Relaxed crystal structures

TlAlSe3 (Cc), relaxed in HSEsol:
{"group": "Cc", "cell": {"a": 7.774, "b": 12.224, "c": 6.85, "beta": 121.7}, "sites": [["Tl", "4a", 0, 0.1646, 0], ["Al", "4a", 0.0273, 0.4693, 0.5727], ["Se", "4a", 0.2308, 0.4336, 0.9711], ["Se", "4a", 0.2276, 0.0619, 0.5047], ["Se", "4a", 0.3684, 0.1834, 0.819]]}

CuAlSe2 (I-42d), relaxed in HSEsol:
{"group": "I-42d", "cell": {"a": 5.569, "c": 10.968}, "sites": [["Cu", "4a", 0, 0, 0], ["Al", "4b", 0, 0, 0.5], ["Se", "8d", 0.2534, 0.25, 0.125]]}

HgAl2Se4 (I-4), relaxed in HSEsol:
{"group": "I-4", "cell": {"a": 5.727, "c": 10.736}, "sites": [["Hg", "2a", 0, 0, 0], ["Al", "2b", 0, 0, 0.5], ["Al", "2c", 0, 0.5, 0.25], ["Se", "8g", 0.2738, 0.2642, 0.1385]]}

MgAl2Se4 (I-4), relaxed in HSEsol:
{"group": "I-4", "cell": {"a": 5.745, "c": 10.668}, "sites": [["Mg", "2a", 0, 0, 0], ["Al", "2b", 0, 0, 0.5], ["Al", "2c", 0, 0.5, 0.25], ["Se", "8g", 0.2646, 0.2643, 0.1338]]}

TlAlSe2 (I4/mcm), relaxed in HSEsol:
{"group": "I4/mcm", "cell": {"a": 8.013, "c": 6.316}, "sites": [["Tl", "4a", 0, 0, 0.25], ["Al", "4b", 0, 0.5, 0.25], ["Se", "8h", 0.16, 0.66, 0]]}

BaAl2Se4 (I422), relaxed in HSEsol:
{"group": "I422", "cell": {"a": 7.994, "c": 6.135}, "sites": [["Ba", "2a", 0, 0, 0], ["Al", "4c", 0, 0.5, 0], ["Se", "8j", 0.162, 0.662, 0.25]]}

SrAl2Se4 (I422), relaxed in HSEsol:
{"group": "I422", "cell": {"a": 7.705, "c": 6.131}, "sites": [["Sr", "2a", 0, 0, 0], ["Al", "4c", 0, 0.5, 0], ["Se", "8j", 0.1678, 0.6678, 0.25]]}

RaAl2Se4 (I422), relaxed in HSEsol:
{"group": "I422", "cell": {"a": 8.173, "c": 6.139}, "sites": [["Ra", "2a", 0, 0, 0], ["Al", "4c", 0, 0.5, 0], ["Se", "8j", 0.1583, 0.6583, 0.25]]}

RaAl2Se4 (P2/m), relaxed in HSEsol:
{"group": "P2/m", "cell": {"a": 5.561, "b": 5.967, "c": 7.351, "beta": 115.64}, "sites": [["Ra", "1a", 0, 0, 0], ["Al", "2k", 0, 0.2606, 0.5], ["Se", "2m", 0.6686, 0, 0.2992], ["Se", "2n", 0.119, 0.5, 0.2946]]}

RaAl2Se4 (C222), relaxed in HSEsol:
{"group": "C222", "cell": {"a": 5.293, "b": 14.234, "c": 5.4}, "sites": [["Ra", "2a", 0, 0, 0], ["Al", "4k", 0.25, 0.25, 0.2616], ["Se", "4g", 0, 0.3497, 0], ["Se", "4h", 0, 0.1445, 0.5]]}
